Relaxed structures from a DFT study of interstitial H near the interface of amorphous SiO2 on amorphous InGaZnO4 (model 2)

They can include metastable forms and reference structures, such as a clean host or a free molecule. Learned potentials proposed many of the starting structures, and made any amorphous part.

A periodic cell (Ga20HIn20O150Si35Zn20, charge +1), relaxed in r2SCAN:
246
Lattice="11 0 0 0 11 0 0 0 26.7144" pbc="T T T"
O 6.976 1.456 0.136
In 8.404 5.735 0.135
O 3.524 9.077 0.131
Zn 8.998 1.164 0.248
In 0.038 9.049 0.185
O 7.213 3.958 0.557
Zn 10.725 3.504 0.652
O 6.793 6.965 0.754
O 6.816 9.529 0.941
O 9.742 10.533 0.966
Zn 5.937 0.24 1.113
Ga 2.566 10.54 1.108
Zn 2.696 7.584 1.256
O 9.743 7.803 1.293
O 3.993 6.26 1.677
O 4.234 0.041 1.827
O 9.507 2.393 1.779
Zn 2.344 2.555 1.778
O 1.479 9.19 1.839
O 1.008 4.07 2.042
O 1.614 0.851 2.132
O 9.09 5.314 2.112
In 8.488 9.224 2.306
Zn 10.71 6.539 2.385
Zn 10.554 0.747 2.463
In 7.887 3.423 2.618
In 5.749 6.665 2.598
O 3.573 3.352 2.937
O 1.509 6.841 2.914
In 2.866 5.26 3.197
O 6.584 1.959 3.328
O 7.492 7.632 3.473
Ga 4.567 10.25 3.499
O 8.951 10.833 3.53
O 6.758 5.062 3.647
Ga 1.64 8.579 3.672
O 3.542 8.741 3.714
O 6.377 10.182 3.761
In 0.08 3.631 3.853
Ga 8.501 5.965 3.869
Zn 4.81 2.393 4.029
O 0.165 1.643 4.238
Zn 1.914 0.827 4.303
O 9.141 4.06 4.413
O 4.452 6.263 4.413
O 10.095 6.714 4.419
O 3.859 0.625 4.506
Ga 7.351 0.669 4.46
O 0.919 10.014 4.626
O 1.564 4.658 5.081
Zn 6.895 8.675 5.141
Zn 10.079 0.093 5.165
Ga 5.728 5.144 5.344
Ga 3.728 7.715 5.469
O 1.798 7.774 5.545
O 8.637 1.36 5.65
O 4.562 3.646 5.588
O 5.038 9.019 5.965
Ga 2.769 3.625 6.148
O 6.653 6.738 6.122
O 8.337 9.577 6.087
O 6.186 0.969 6.226
In 0.243 6.346 6.157
O 2.347 1.811 6.272
In 9.038 3.26 6.442
O 7.036 4.228 6.414
In 4.313 0.077 6.53
Ga 1.09 9.491 6.479
O 10.987 10.984 6.935
O 3.99 6.665 7.029
O 9.545 5.322 7.108
Zn 7.875 0.403 7.306
Zn 6.158 2.69 7.285
Ga 7.735 5.803 7.33
O 2.698 9.883 7.263
Ga 0.888 1.497 7.426
O 10.902 3.044 7.424
O 10.872 8.323 7.442
Zn 5.573 7.749 7.504
Ga 9.05 8.846 7.585
O 2.807 4.122 7.905
O 8.046 2.28 8.14
O 1.07 6.1 8.195
Ga 2.976 5.965 8.372
O 8.199 7.41 8.356
O 4.423 0.633 8.588
Zn 0.053 4.49 8.731
O 8.373 10.135 8.783
Zn 3.344 2.513 8.875
O 5.403 3.072 9.011
O 5.418 8.758 9.05
O 1.672 1.44 9.092
O 7.192 5.249 9.07
Ga 0.663 7.826 9.239
In 3.536 9.727 9.183
O 2.576 7.755 9.544
Ga 8.601 2.708 9.826
O 4.171 5.766 9.815
Ga 8.713 6.181 9.822
Ga 5.655 4.655 9.927
O 0.504 9.586 10.032
Zn 9.829 10.58 10.029
O 9.966 1.514 10.161
O 9.492 4.392 10.158
O 10.326 7.079 10.238
In 7.024 8.953 10.314
In 5.272 1.353 10.441
Ga 0.697 1.997 10.525
O 1.04 3.828 10.811
O 3.681 2.649 10.852
O 7.354 2.163 11.108
Ga 3.701 7.094 11.134
O 3.49 10.611 11.063
O 7.88 7.129 11.185
O 6.093 10.635 11.316
O 8.728 9.748 11.526
Ga 2.736 3.93 11.66
In 1.566 10.128 11.745
O 5.908 4.752 11.757
Zn 10.578 4.682 11.924
O 5.307 7.881 11.862
O 0.911 1.116 12.107
O 2.982 5.7 12.236
In 9.658 7.957 12.255
O 2.708 8.28 12.277
In 7.631 0.406 12.449
Zn 6.928 3.402 12.679
In 6.688 6.426 12.78
In 4.397 9.658 12.762
O 10.782 6.312 12.854
Zn 1.465 7.065 13.176
O 0.305 9.076 13.304
O 2.586 3.436 13.431
O 6.189 1.847 13.486
O 8.081 4.751 13.541
O 10.342 3.478 13.614
O 8.166 7.597 13.838
O 2.445 10.503 13.802
O 8.985 0.737 13.863
In 0.953 2.115 13.902
O 5.613 10.485 14.191
In 3.464 5.099 14.263
O 5.276 6.245 14.414
Si 1.14 9.87 14.488
Si 9.177 4.113 14.584
Si 5.621 1.001 14.758
O 0.174 0.089 15.003
O 2.171 6.522 15.091
O 4.165 1.549 15.231
Si 9.531 10.997 15.157
O 8.305 3.045 15.445
Si 8.167 8.124 15.367
O 8.984 9.505 15.354
O 4.024 8.261 15.626
O 1.65 2.488 15.746
Si 5.299 7.262 15.712
O 9.857 5.032 15.76
O 6.6 8.176 15.804
O 1.431 8.934 15.766
O 6.605 1.16 16.052
Si 3.18 2.434 16.134
Si 2.52 7.788 16.062
O 3.893 4.006 16.151
O 9.197 0.802 16.51
Si 7.989 1.87 16.501
O 8.848 7.243 16.521
O 5.096 6.247 16.963
Si 9.399 5.847 17.087
Si 4.657 4.768 17.427
O 2.547 7.545 17.648
O 3.196 1.985 17.676
O 5.922 3.916 17.872
O 8.257 5.072 17.936
O 7.968 2.429 18.017
O 10.564 6.195 18.161
O 0.768 0.802 18.375
Si 7.402 3.842 18.529
O 3.633 4.849 18.651
Si 2.03 1.801 18.769
Si 2.574 7.936 19.215
O 9.866 9.805 19.227
O 1.384 3.203 19.252
Si 10.858 0.084 19.516
O 2.992 9.47 19.503
Si 10.852 6.567 19.715
O 1.123 7.556 19.801
O 2.882 1.107 19.966
O 3.639 7.052 20.031
O 7.358 3.865 20.144
Si 3.788 5.458 20.151
O 9.921 1.167 20.303
O 9.678 7.456 20.434
O 0.114 5.167 20.514
Si 2.535 10.64 20.532
Si 9.276 9.019 20.556
O 0.933 10.539 20.615
Si 1.246 4.004 20.652
O 5.245 5.242 20.744
O 7.674 9.104 20.876
O 2.643 4.742 21.032
Si 6.464 4.421 21.376
Si 9.367 0.638 21.733
O 7.743 0.599 21.798
O 0.967 2.871 21.78
O 9.785 10.008 21.825
O 3.105 10.559 22.02
Si 7.165 10.09 22.085
O 5.825 3.214 22.241
O 5.577 9.969 22.167
O 7.309 5.418 22.302
O 10.003 1.532 22.914
Si 4.366 10.64 23.002
Si 0.433 2.274 23.172
O 8.722 7.434 23.307
O 9.62 5.043 23.432
O 4.862 1.103 23.46
Si 8.232 5.879 23.533
Si 5.282 2.647 23.633
O 7.722 9.791 23.604
O 1.312 1.19 24.029
H 10.806 9.499 23.956
O 3.926 3.387 24.194
O 0.457 3.488 24.223
O 0.938 6.028 24.307
Si 8.685 8.704 24.272
O 3.909 9.857 24.326
Si 10.78 4.906 24.524
O 10.226 9.232 24.683
O 6.446 2.878 24.756
O 3.258 7.32 24.837
O 7.568 5.73 24.966
Si 2.066 6.382 25.419
Si 4.032 8.652 25.38
O 5.62 8.34 25.479
Si 1.177 1.268 25.665
Si 3.438 3.519 25.731
O 8.197 8.369 25.771
O 2.715 4.952 25.956
O 10.242 4.904 26.072
O 10.762 1.836 26.2
O 2.363 2.341 26.238
O 1.489 10.782 26.253
Si 6.35 2.919 26.382
O 1.306 7.218 26.584
Si 6.777 8.316 26.577
O 4.74 3.17 26.675

A periodic cell (Ga20HIn20O150Si35Zn20, net moment 1 μB), relaxed in r2SCAN:
246
Lattice="11 0 0 0 11 0 0 0 26.7144" pbc="T T T"
O 6.455 1.432 0.125
In 8.445 5.833 0.141
In 0.076 8.927 0.123
O 3.542 9.008 0.145
O 7.335 3.872 0.529
Zn 10.713 3.401 0.556
O 6.724 6.957 0.781
O 6.839 9.566 0.955
O 9.865 10.44 0.984
Ga 2.613 10.495 1.109
Zn 2.703 7.526 1.236
O 9.73 7.676 1.233
Zn 6.107 0.279 1.684
Zn 2.385 2.532 1.69
O 3.953 6.179 1.684
O 1.495 9.142 1.815
O 4.228 10.95 1.909
O 9.742 2.525 2.015
O 1.088 4.071 1.961
O 1.612 0.839 2.098
O 9.049 5.295 2.132
In 8.541 9.15 2.248
Zn 10.517 0.73 2.316
Zn 10.689 6.455 2.388
In 7.924 3.382 2.585
In 5.709 6.594 2.599
O 3.62 3.28 2.891
O 1.47 6.781 2.911
O 6.596 1.822 3.191
In 2.812 5.162 3.166
O 7.465 7.593 3.466
O 8.921 10.772 3.508
O 6.739 4.987 3.633
Ga 1.597 8.508 3.644
Ga 4.489 10.14 3.568
In 10.997 3.506 3.661
O 3.499 8.624 3.717
O 6.326 10.174 3.709
Ga 8.476 5.931 3.882
Zn 4.807 2.314 4.008
Zn 1.907 0.745 4.15
O 0.222 1.601 4.315
O 9.14 4.061 4.438
O 4.424 6.181 4.42
O 10.051 6.73 4.433
O 3.812 0.576 4.513
Ga 7.359 0.594 4.464
O 0.908 9.947 4.603
O 1.539 4.565 5.039
Zn 10.119 0.102 5.098
Zn 6.872 8.623 5.103
Ga 5.719 5.078 5.322
Ga 3.702 7.645 5.458
O 8.634 1.325 5.622
O 4.57 3.566 5.575
O 1.772 7.714 5.554
O 5.007 8.996 5.908
Ga 2.758 3.576 6.123
In 0.248 6.256 6.102
O 6.644 6.69 6.104
O 8.252 9.559 6.101
O 6.161 0.938 6.186
O 2.443 1.758 6.402
In 9.062 3.218 6.419
O 7.038 4.187 6.403
In 4.242 0.106 6.536
Ga 1.074 9.44 6.458
O 10.978 10.944 6.91
O 3.989 6.66 7.046
O 9.549 5.274 7.132
Zn 7.86 0.363 7.278
Zn 6.15 2.656 7.261
Ga 7.726 5.759 7.314
O 2.677 9.84 7.267
Ga 0.898 1.44 7.423
O 10.902 2.984 7.442
O 10.849 8.297 7.441
Zn 5.579 7.75 7.462
Ga 9.034 8.815 7.56
O 2.817 4.109 7.879
O 8.045 2.236 8.12
O 1.063 6.076 8.179
O 8.187 7.374 8.333
Ga 2.967 5.935 8.364
O 4.427 0.59 8.596
Zn 0.011 4.481 8.684
Zn 3.318 2.482 8.844
O 8.37 10.102 8.778
O 5.398 3.04 8.991
O 5.42 8.724 9.037
O 1.655 1.392 9.114
O 7.181 5.215 9.063
Ga 0.649 7.796 9.213
In 3.538 9.686 9.173
O 2.564 7.729 9.554
Ga 8.592 2.686 9.802
O 4.151 5.731 9.821
Ga 8.7 6.159 9.801
Ga 5.639 4.623 9.912
O 0.489 9.548 10.041
Zn 9.832 10.561 10.003
O 9.484 4.368 10.147
O 9.945 1.493 10.186
O 10.318 7.044 10.226
In 7.027 8.949 10.294
In 5.261 1.331 10.429
Ga 0.68 1.985 10.526
O 3.679 2.638 10.83
O 1.038 3.808 10.828
O 7.342 2.155 11.091
Ga 3.69 7.078 11.13
O 3.498 10.582 11.057
O 7.876 7.122 11.163
O 6.098 10.622 11.321
O 8.73 9.74 11.518
Ga 2.741 3.915 11.65
O 5.904 4.737 11.745
In 1.569 10.116 11.731
Zn 10.577 4.681 11.901
O 5.298 7.865 11.861
O 0.912 1.101 12.108
O 2.973 5.686 12.24
In 9.665 7.948 12.224
O 2.708 8.269 12.285
In 7.653 0.41 12.426
Zn 6.935 3.394 12.663
O 10.78 6.306 12.846
In 6.691 6.416 12.757
In 4.404 9.649 12.764
Zn 1.465 7.049 13.17
O 0.302 9.074 13.296
O 2.621 3.412 13.425
O 6.205 1.841 13.486
O 8.098 4.748 13.512
O 10.363 3.48 13.611
O 9.002 0.774 13.842
O 8.17 7.598 13.814
O 2.447 10.502 13.796
In 0.972 2.11 13.893
O 5.612 10.484 14.205
In 3.476 5.083 14.258
O 5.294 6.22 14.406
Si 1.139 9.866 14.476
Si 9.194 4.124 14.566
Si 5.636 1.003 14.761
O 0.176 0.083 15.001
Si 9.531 0.025 15.138
O 2.181 6.506 15.086
O 4.18 1.553 15.237
Si 8.177 8.139 15.336
O 8.944 9.546 15.314
O 8.313 3.074 15.441
O 4.039 8.248 15.59
O 1.663 2.489 15.741
O 9.876 5.057 15.731
Si 5.312 7.247 15.694
O 1.442 8.923 15.747
O 6.616 8.156 15.795
Si 2.536 7.782 16.042
O 6.619 1.184 16.057
Si 3.19 2.431 16.142
O 3.902 4.005 16.166
O 9.208 0.831 16.495
Si 8.002 1.903 16.503
O 8.91 7.29 16.483
O 5.108 6.247 16.954
Si 9.422 5.881 17.053
Si 4.67 4.772 17.435
O 2.581 7.552 17.628
O 3.204 1.972 17.68
O 5.937 3.927 17.89
O 8.246 5.125 17.868
O 7.999 2.478 18.017
O 10.575 6.201 18.147
O 0.772 0.828 18.411
Si 7.431 3.898 18.522
O 3.661 4.872 18.666
Si 2.049 1.81 18.791
Si 2.593 7.962 19.192
O 1.434 3.233 19.25
O 9.887 9.82 19.252
O 3.012 9.498 19.462
Si 10.879 0.093 19.56
Si 10.873 6.588 19.7
O 1.137 7.586 19.761
O 2.904 1.12 19.987
O 3.655 7.088 20.022
O 7.431 3.998 20.134
Si 3.826 5.499 20.16
O 9.958 1.168 20.373
O 9.698 7.459 20.426
O 0.158 5.194 20.497
Si 2.572 10.639 20.537
Si 1.291 4.037 20.649
Si 9.31 9.025 20.59
O 0.974 10.534 20.627
O 5.289 5.314 20.747
O 7.713 9.104 20.926
O 2.686 4.776 21.041
Si 6.553 4.558 21.383
Si 9.448 0.608 21.816
O 1.003 2.907 21.768
O 9.841 9.987 21.847
O 7.825 0.583 21.92
O 3.174 10.515 22.003
O 5.961 3.327 22.245
O 5.641 9.985 22.213
Si 7.235 10.066 22.172
O 7.368 5.606 22.287
O 10.133 1.497 22.977
Si 4.418 10.682 23
Si 0.541 2.297 23.179
O 4.88 1.192 23.33
O 9.604 4.973 23.424
O 8.969 7.446 23.499
Si 5.339 2.708 23.582
Si 8.302 5.94 23.573
O 7.754 9.706 23.67
O 1.534 1.277 23.976
O 3.992 3.473 24.127
O 0.527 3.52 24.221
O 0.873 6.092 24.24
Si 8.82 8.762 24.434
O 3.99 9.981 24.378
Si 10.781 4.908 24.508
O 3.193 7.454 24.71
O 6.468 2.873 24.751
O 7.587 5.696 24.973
O 10.148 9.534 24.97
Si 2.039 6.473 25.295
Si 4.031 8.706 25.362
O 5.598 8.322 25.48
Si 1.418 1.281 25.611
Si 3.481 3.671 25.649
O 2.708 5.064 25.81
O 8.143 8.258 25.831
Zn 9.497 0.386 26.006
O 10.261 4.889 26.063
O 10.966 1.754 26.158
O 2.514 2.429 26.205
O 1.743 10.822 26.196
H 7.189 1.004 26.318
Si 6.29 3.04 26.354
O 1.321 7.208 26.542
O 4.769 3.537 26.636
Si 6.726 8.328 26.613

A periodic cell (Ga20HIn20O150Si35Zn20, charge +1), relaxed in r2SCAN:
246
Lattice="11 0 0 0 11 0 0 0 26.7144" pbc="T T T"
O 6.331 1.41 0.107
In 8.405 5.763 0.15
O 3.524 9.031 0.141
In 0.04 8.82 0.251
O 7.384 3.766 0.522
Zn 10.728 3.445 0.584
O 6.723 6.94 0.794
O 6.836 9.571 0.949
O 9.874 10.456 0.961
Ga 2.615 10.522 1.114
Zn 2.725 7.541 1.245
O 9.687 7.678 1.343
Zn 2.409 2.532 1.72
O 3.948 6.177 1.682
Zn 6.137 0.288 1.755
O 1.499 9.159 1.823
O 4.247 10.929 1.914
O 9.761 2.508 1.989
O 1.097 4.063 1.982
O 1.629 0.851 2.112
O 9.031 5.269 2.131
In 8.476 9.139 2.308
Zn 10.525 0.718 2.366
Zn 10.664 6.423 2.464
In 7.95 3.344 2.614
In 5.697 6.562 2.617
O 3.678 3.304 2.857
O 1.462 6.786 2.894
O 6.607 1.79 3.189
In 2.805 5.162 3.17
O 7.44 7.563 3.486
O 8.924 10.768 3.5
O 6.731 4.952 3.637
Ga 4.495 10.113 3.571
In 0.012 3.482 3.687
Ga 1.602 8.496 3.66
O 3.503 8.599 3.713
O 6.342 10.151 3.705
Ga 8.45 5.897 3.903
Zn 4.799 2.298 4.009
Zn 1.911 0.746 4.225
O 0.188 1.552 4.279
O 9.137 4.024 4.433
O 4.417 6.156 4.422
O 10.033 6.689 4.447
O 3.835 0.554 4.518
Ga 7.35 0.573 4.507
O 0.911 9.932 4.615
O 1.536 4.542 5.021
Zn 10.104 0.057 5.123
Zn 6.873 8.586 5.141
Ga 5.704 5.048 5.336
Ga 3.699 7.621 5.466
O 1.77 7.686 5.55
O 8.644 1.31 5.633
O 4.556 3.536 5.574
O 5.01 8.971 5.904
Ga 2.743 3.55 6.121
In 0.23 6.25 6.138
O 6.634 6.663 6.102
O 8.284 9.539 6.077
O 6.179 0.909 6.186
O 2.385 1.73 6.326
In 9.063 3.208 6.439
O 7.03 4.161 6.401
In 4.266 0.064 6.541
Ga 1.077 9.422 6.472
O 10.976 10.921 6.923
O 3.992 6.626 7.041
O 9.537 5.258 7.118
Zn 7.885 0.358 7.307
Zn 6.157 2.633 7.279
Ga 7.72 5.739 7.316
O 2.687 9.814 7.261
Ga 0.888 1.425 7.428
O 10.911 2.981 7.442
O 10.852 8.269 7.435
Zn 5.572 7.716 7.482
Ga 9.035 8.797 7.562
O 2.809 4.08 7.872
O 8.046 2.227 8.127
O 1.065 6.051 8.188
O 8.18 7.357 8.32
Ga 2.967 5.913 8.367
O 4.424 0.587 8.585
Zn 0.06 4.438 8.741
O 8.375 10.084 8.772
Zn 3.329 2.473 8.855
O 5.397 3.026 8.999
O 5.422 8.733 9.024
O 1.668 1.381 9.101
O 7.181 5.198 9.059
Ga 0.655 7.784 9.223
In 3.532 9.68 9.181
O 2.569 7.714 9.545
Ga 8.597 2.671 9.815
O 4.155 5.718 9.815
Ga 8.701 6.144 9.798
Ga 5.644 4.609 9.919
O 0.498 9.541 10.033
Zn 9.829 10.543 10.015
O 9.484 4.355 10.15
O 9.96 1.478 10.159
O 10.312 7.04 10.216
In 7.011 8.931 10.311
In 5.256 1.319 10.443
Ga 0.691 1.965 10.521
O 3.672 2.627 10.833
O 1.037 3.802 10.793
O 7.346 2.138 11.095
Ga 3.694 7.066 11.129
O 3.499 10.581 11.057
O 7.875 7.106 11.156
O 6.094 10.611 11.321
O 8.723 9.729 11.517
Ga 2.734 3.91 11.646
O 5.907 4.723 11.746
In 1.57 10.107 11.733
O 5.304 7.862 11.847
Zn 10.573 4.664 11.906
O 0.917 1.096 12.107
O 2.975 5.677 12.233
In 9.663 7.937 12.224
O 2.713 8.261 12.277
In 7.638 0.39 12.445
Zn 6.948 3.386 12.666
O 10.786 6.298 12.831
In 6.694 6.404 12.756
In 4.399 9.639 12.774
Zn 1.468 7.042 13.171
O 0.303 9.066 13.289
O 2.604 3.408 13.418
O 6.199 1.842 13.483
O 8.111 4.747 13.499
O 10.371 3.478 13.609
O 9.012 0.79 13.829
O 8.167 7.595 13.803
O 2.449 10.489 13.793
In 0.969 2.099 13.9
O 5.63 10.483 14.194
In 3.473 5.07 14.257
O 5.289 6.213 14.393
Si 1.137 9.857 14.472
Si 9.202 4.129 14.562
Si 5.64 1.001 14.762
O 0.177 0.079 14.991
Si 9.531 0.034 15.127
O 2.181 6.499 15.08
O 4.18 1.538 15.238
Si 8.172 8.148 15.322
O 8.926 9.56 15.287
O 8.319 3.082 15.437
O 4.037 8.246 15.569
O 1.669 2.476 15.746
O 9.884 5.071 15.72
Si 5.309 7.244 15.68
O 1.436 8.914 15.743
O 6.612 8.152 15.782
Si 2.537 7.777 16.032
O 6.626 1.19 16.054
Si 3.196 2.417 16.146
O 3.906 3.993 16.164
O 9.215 0.838 16.486
Si 8.01 1.91 16.499
O 8.919 7.311 16.467
O 5.104 6.245 16.94
Si 9.425 5.9 17.038
Si 4.673 4.771 17.427
O 2.591 7.554 17.619
O 3.215 1.959 17.686
O 8.243 5.142 17.841
O 5.94 3.931 17.89
O 8.011 2.49 18.013
O 10.567 6.228 18.142
O 0.774 0.836 18.428
Si 7.441 3.914 18.503
O 3.665 4.879 18.66
Si 2.058 1.816 18.795
O 1.446 3.248 19.232
Si 2.599 7.974 19.178
O 9.875 9.85 19.289
O 3.022 9.511 19.448
Si 10.889 0.107 19.581
Si 10.875 6.613 19.69
O 1.139 7.612 19.747
O 2.901 1.131 20.007
O 3.655 7.1 20.016
O 7.455 4.034 20.117
Si 3.829 5.512 20.149
O 9.992 1.188 20.419
O 9.71 7.478 20.446
O 0.164 5.217 20.481
Si 2.58 10.638 20.534
Si 1.295 4.061 20.621
Si 9.326 9.042 20.626
O 0.984 10.527 20.639
O 5.29 5.325 20.743
O 2.689 4.789 21.034
O 7.734 9.123 20.991
Si 6.568 4.585 21.358
O 0.987 2.931 21.737
Si 9.492 0.622 21.856
O 9.864 9.997 21.894
O 7.868 0.617 21.978
O 3.188 10.487 22.003
O 6.007 3.341 22.228
Si 7.264 10.106 22.216
O 7.363 5.635 22.283
O 5.673 10.027 22.251
O 10.191 1.486 23.04
Si 4.42 10.712 22.995
Si 0.582 2.346 23.165
O 4.839 1.24 23.301
O 9.59 4.988 23.435
Si 5.346 2.74 23.545
O 8.944 7.462 23.515
Si 8.283 5.947 23.576
O 7.772 9.77 23.74
O 1.634 1.367 23.946
O 4.035 3.554 24.098
O 0.568 3.585 24.192
O 0.836 6.162 24.24
O 4.045 10.052 24.412
Si 10.781 4.945 24.504
Si 8.807 8.761 24.459
O 6.473 2.805 24.735
O 3.158 7.545 24.672
O 7.563 5.687 24.975
O 10.161 9.52 24.999
Si 2.028 6.543 25.263
Si 4.032 8.748 25.361
O 5.592 8.322 25.499
Si 1.536 1.392 25.576
Si 3.533 3.784 25.618
O 2.733 5.155 25.76
Zn 10.019 0.245 25.943
O 8.153 8.252 25.86
H 6.218 0.819 26.065
O 0.031 1.835 26.07
O 10.262 4.904 26.063
O 2.579 2.54 26.196
O 1.811 10.94 26.183
Si 6.291 3.033 26.33
O 4.829 3.682 26.59
O 1.325 7.221 26.551
Si 6.723 8.312 26.631

A periodic cell (Ga20HIn20O150Si35Zn20, charge -1), relaxed in r2SCAN:
246
Lattice="11 0 0 0 11 0 0 0 26.7144" pbc="T T T"
O 6.315 1.414 0.093
O 3.508 9.025 0.112
In 8.422 5.788 0.168
In 0.022 8.804 0.244
O 7.393 3.769 0.489
Zn 10.735 3.445 0.585
O 6.708 6.945 0.771
O 6.819 9.58 0.929
O 9.865 10.438 0.966
Ga 2.602 10.52 1.099
Zn 2.708 7.537 1.247
O 9.65 7.635 1.282
O 3.931 6.172 1.666
Zn 6.134 0.292 1.761
Zn 2.399 2.516 1.765
O 1.491 9.149 1.8
O 4.239 10.917 1.887
O 9.748 2.501 1.967
O 1.1 4.046 1.964
O 1.61 0.837 2.09
O 9.015 5.256 2.14
In 8.457 9.121 2.318
Zn 10.495 0.717 2.384
Zn 10.631 6.434 2.487
In 7.937 3.337 2.608
In 5.676 6.572 2.616
O 3.712 3.314 2.821
O 1.443 6.786 2.882
O 6.595 1.774 3.173
In 2.798 5.157 3.168
O 7.423 7.557 3.482
O 8.911 10.768 3.497
O 6.703 4.945 3.635
Ga 4.48 10.108 3.553
In 0.001 3.495 3.693
Ga 1.587 8.493 3.658
O 3.489 8.594 3.699
O 6.327 10.139 3.702
Ga 8.425 5.887 3.92
Zn 4.795 2.298 4.002
Zn 1.891 0.735 4.227
O 0.173 1.549 4.264
O 9.112 4.022 4.438
O 4.395 6.148 4.432
O 3.818 0.553 4.498
Ga 7.336 0.567 4.503
O 10.005 6.706 4.451
O 0.894 9.933 4.612
O 1.546 4.537 5.021
Zn 10.091 0.051 5.127
Zn 6.855 8.579 5.141
Ga 5.695 5.043 5.335
Ga 3.687 7.614 5.47
O 1.763 7.695 5.547
O 8.631 1.3 5.637
O 4.56 3.515 5.583
O 4.99 8.966 5.91
Ga 2.744 3.535 6.12
In 0.234 6.229 6.119
O 6.624 6.664 6.117
O 8.265 9.533 6.084
O 6.163 0.902 6.186
O 2.379 1.713 6.336
In 9.048 3.199 6.436
O 7.018 4.163 6.42
In 4.243 0.066 6.53
Ga 1.065 9.412 6.473
O 10.962 10.912 6.932
O 3.976 6.629 7.061
O 9.529 5.249 7.163
Zn 7.859 0.351 7.301
Zn 6.13 2.629 7.276
Ga 7.704 5.736 7.335
O 2.668 9.817 7.27
Ga 0.881 1.413 7.438
O 10.891 2.96 7.455
Zn 5.556 7.723 7.488
O 10.849 8.264 7.454
Ga 9.034 8.791 7.558
O 2.81 4.059 7.878
O 8.032 2.22 8.134
O 1.069 6.053 8.212
O 8.174 7.364 8.346
Ga 2.962 5.883 8.375
O 4.413 0.587 8.588
Zn 10.994 4.466 8.687
O 8.378 10.086 8.777
Zn 3.324 2.456 8.864
O 5.399 3.018 9.018
O 5.415 8.728 9.046
O 1.651 1.373 9.121
O 7.17 5.205 9.092
Ga 0.66 7.777 9.23
In 3.524 9.681 9.181
O 2.574 7.72 9.581
Ga 8.593 2.683 9.809
O 4.133 5.695 9.842
Ga 8.701 6.152 9.81
Ga 5.633 4.601 9.938
O 0.513 9.537 10.049
Zn 9.858 10.547 9.983
O 9.942 1.482 10.2
O 9.481 4.363 10.167
O 10.321 7.037 10.246
In 7.041 8.946 10.285
In 5.249 1.299 10.447
Ga 0.678 1.979 10.533
O 3.668 2.619 10.851
O 1.038 3.798 10.851
O 7.351 2.159 11.108
Ga 3.683 7.08 11.13
O 3.518 10.594 11.07
O 7.882 7.12 11.176
O 6.122 10.605 11.357
O 8.763 9.743 11.518
Ga 2.745 3.919 11.652
In 1.585 10.117 11.745
O 5.881 4.726 11.78
Zn 10.582 4.691 11.9
O 5.294 7.846 11.871
O 0.908 1.095 12.12
O 2.955 5.695 12.247
In 9.675 7.948 12.224
O 2.718 8.281 12.312
In 7.715 0.425 12.397
Zn 6.931 3.386 12.674
In 6.693 6.415 12.757
In 4.439 9.652 12.76
O 10.777 6.304 12.874
Zn 1.463 7.058 13.169
O 0.308 9.074 13.327
O 2.64 3.416 13.439
O 6.24 1.816 13.505
O 8.098 4.746 13.529
O 10.374 3.478 13.627
O 8.166 7.611 13.825
O 2.449 10.523 13.819
O 9.015 0.797 13.868
In 0.993 2.115 13.894
In 3.494 5.1 14.243
O 5.595 10.464 14.261
O 5.31 6.231 14.43
Si 1.149 9.874 14.494
Si 9.204 4.127 14.568
Si 5.655 0.99 14.775
O 0.184 0.084 15.036
O 2.193 6.508 15.101
Si 9.542 0.04 15.155
O 4.206 1.57 15.243
Si 8.18 8.158 15.338
O 8.934 9.57 15.332
O 8.326 3.09 15.468
O 4.052 8.254 15.625
O 9.893 5.067 15.73
Si 5.327 7.258 15.713
O 1.678 2.487 15.755
O 6.63 8.163 15.832
O 1.458 8.934 15.773
Si 2.545 7.784 16.047
O 6.63 1.187 16.084
Si 3.209 2.441 16.136
O 3.914 4.016 16.175
O 9.221 0.842 16.521
Si 8.013 1.91 16.516
O 8.936 7.316 16.48
Si 9.435 5.902 17.036
O 5.129 6.258 16.98
Si 4.68 4.782 17.436
O 2.581 7.54 17.638
O 3.23 1.971 17.679
O 8.251 5.151 17.848
O 5.942 3.937 17.911
O 8.012 2.495 18.032
O 10.581 6.222 18.143
O 0.781 0.84 18.404
Si 7.447 3.924 18.509
O 3.667 4.885 18.668
Si 2.062 1.823 18.772
O 1.448 3.255 19.21
Si 2.595 7.971 19.189
O 9.882 9.842 19.256
O 3.019 9.509 19.448
Si 10.886 0.109 19.548
Si 10.876 6.611 19.689
O 1.136 7.613 19.767
O 2.898 1.134 19.989
O 3.649 7.101 20.037
O 7.469 4.058 20.122
Si 3.828 5.511 20.156
O 9.978 1.188 20.374
O 9.702 7.479 20.428
O 0.163 5.213 20.479
Si 2.572 10.646 20.523
Si 1.294 4.053 20.609
Si 9.32 9.045 20.596
O 0.975 10.536 20.615
O 5.289 5.326 20.748
O 7.725 9.129 20.944
O 2.686 4.781 21.032
Si 6.575 4.596 21.363
O 0.983 2.906 21.7
Si 9.475 0.63 21.816
O 7.851 0.62 21.919
O 9.852 10.007 21.855
O 3.173 10.495 21.991
O 6.026 3.335 22.21
O 5.656 10.031 22.194
Si 7.249 10.109 22.173
O 7.355 5.655 22.284
O 10.166 1.503 22.99
Si 4.419 10.713 22.973
Si 0.569 2.341 23.139
O 4.847 1.24 23.262
O 9.592 5.013 23.407
Si 5.356 2.737 23.529
O 8.935 7.488 23.49
Si 8.287 5.97 23.576
O 7.755 9.781 23.69
O 1.613 1.356 23.908
O 0.563 3.595 24.137
O 4.047 3.558 24.058
O 0.838 6.164 24.206
Si 8.793 8.789 24.44
O 4.055 10.051 24.385
Si 10.78 4.951 24.484
O 3.149 7.556 24.627
O 6.482 2.794 24.712
O 7.579 5.705 24.973
O 10.142 9.551 24.967
Si 2.029 6.549 25.235
Si 4.024 8.745 25.342
Si 1.533 1.391 25.548
O 5.581 8.317 25.472
Si 3.536 3.783 25.584
O 2.745 5.16 25.706
O 8.126 8.287 25.826
Zn 9.998 0.259 25.979
O 0.029 1.845 26.027
O 10.267 4.896 26.035
H 6.2 0.812 26.061
O 2.583 2.541 26.131
O 1.823 10.945 26.151
Si 6.298 3.034 26.313
O 4.835 3.692 26.545
O 1.327 7.218 26.52
Si 6.706 8.319 26.619
